Relaxed crystal structures

Sr2V3O8(OH) (P21/m), relaxed in r2SCAN+U:
{"group": "P2_1/m", "cell": {"a": 7.61, "b": 6.116, "c": 8.773, "beta": 111.89}, "sites": [["Sr", "2e", 0.2627, 0.25, 0.7514], ["Sr", "2e", 0.6712, 0.25, 0.5903], ["V", "2a", 0, 0, 0], ["V", "2e", 0.0395, 0.25, 0.3408], ["V", "2e", 0.4435, 0.25, 0.1761], ["O", "2e", 0.1953, 0.25, 0.0573], ["O", "2e", 0.2708, 0.25, 0.4554], ["O", "2e", 0.5473, 0.25, 0.0376], ["O", "2e", 0.8184, 0.25, 0.9207], ["O", "2e", 0.9249, 0.25, 0.4702], ["O", "4f", 0.0141, 0.5117, 0.78], ["O", "4f", 0.4888, 0.527, 0.7003], ["H", "2e", 0.7135, 0.25, 0.9623]]}

VPO4·H2O (C2/c), relaxed in r2SCAN+U:
{"group": "C2/c", "cell": {"a": 6.665, "b": 7.868, "c": 7.571, "beta": 118.11}, "sites": [["V", "4b", 0, 0.5, 0], ["P", "4e", 0, 0.17, 0.25], ["O", "4e", 0, 0.6325, 0.25], ["O", "8f", 0.1854, 0.0587, 0.4085], ["O", "8f", 0.1089, 0.2824, 0.1505], ["H", "8f", 0.1385, 0.7071, 0.2988]]}

NiMnVO5 (C2/c), relaxed in r2SCAN:
{"group": "C2/c", "cell": {"a": 7.589, "b": 7.982, "c": 7.064, "beta": 119.31}, "sites": [["Mn", "4b", 0, 0.5, 0], ["Ni", "4c", 0.25, 0.25, 0], ["V", "4e", 0, 0.107, 0.25], ["O", "4e", 0, 0.5991, 0.25], ["O", "8f", 0.0283, 0.234, 0.0753], ["O", "8f", 0.2107, -0.0207, 0.3701]]}

CoFeVO5 (Pnma), relaxed in r2SCAN+U:
{"group": "Pnma", "cell": {"a": 7.455, "b": 6.702, "c": 7.672}, "sites": [["Co", "4b", 0, 0, 0.5], ["Fe", "4c", 0.1553, 0.25, 0.2235], ["V", "4c", 0.8754, 0.25, 0.8602], ["O", "4c", 0.6863, 0.25, -0.012], ["O", "4c", 0.0556, 0.25, 0.9904], ["O", "4c", 0.3953, 0.25, 0.1463], ["O", "8d", 0.8724, 0.0424, 0.7288]]}

CoFeVO5 (P-1), relaxed in r2SCAN+U:
{"group": "P-1", "cell": {"a": 7.59, "b": 8.466, "c": 5.944, "alpha": 90.74, "beta": 100.64, "gamma": 105.86}, "sites": [["Co", "2i", 0.33, 0.7076, 0.4641], ["Fe", "2i", 0.2811, 0.6966, 0.9532], ["Fe", "2i", 0.0816, 0.3835, 0.6404], ["Co", "2i", 0.1103, 0.9208, 0.1621], ["V", "2i", 0.2974, 0.0664, 0.7079], ["V", "2i", 0.2925, 0.3342, 0.1911], ["O", "2i", 0.1147, 0.1577, 0.135], ["O", "2i", 0.1213, 0.683, 0.1818], ["O", "2i", 0.2707, 0.4544, 0.9581], ["O", "2i", 0.2818, 0.9344, 0.9268], ["O", "2i", 0.1127, 0.1533, 0.6627], ["O", "2i", 0.1159, 0.6249, 0.6485], ["O", "2i", 0.2811, 0.438, 0.4345], ["O", "2i", 0.2945, 0.9534, 0.4706], ["O", "2i", 0.5002, 0.2809, 0.23], ["O", "2i", 0.5008, 0.2265, 0.767]]}
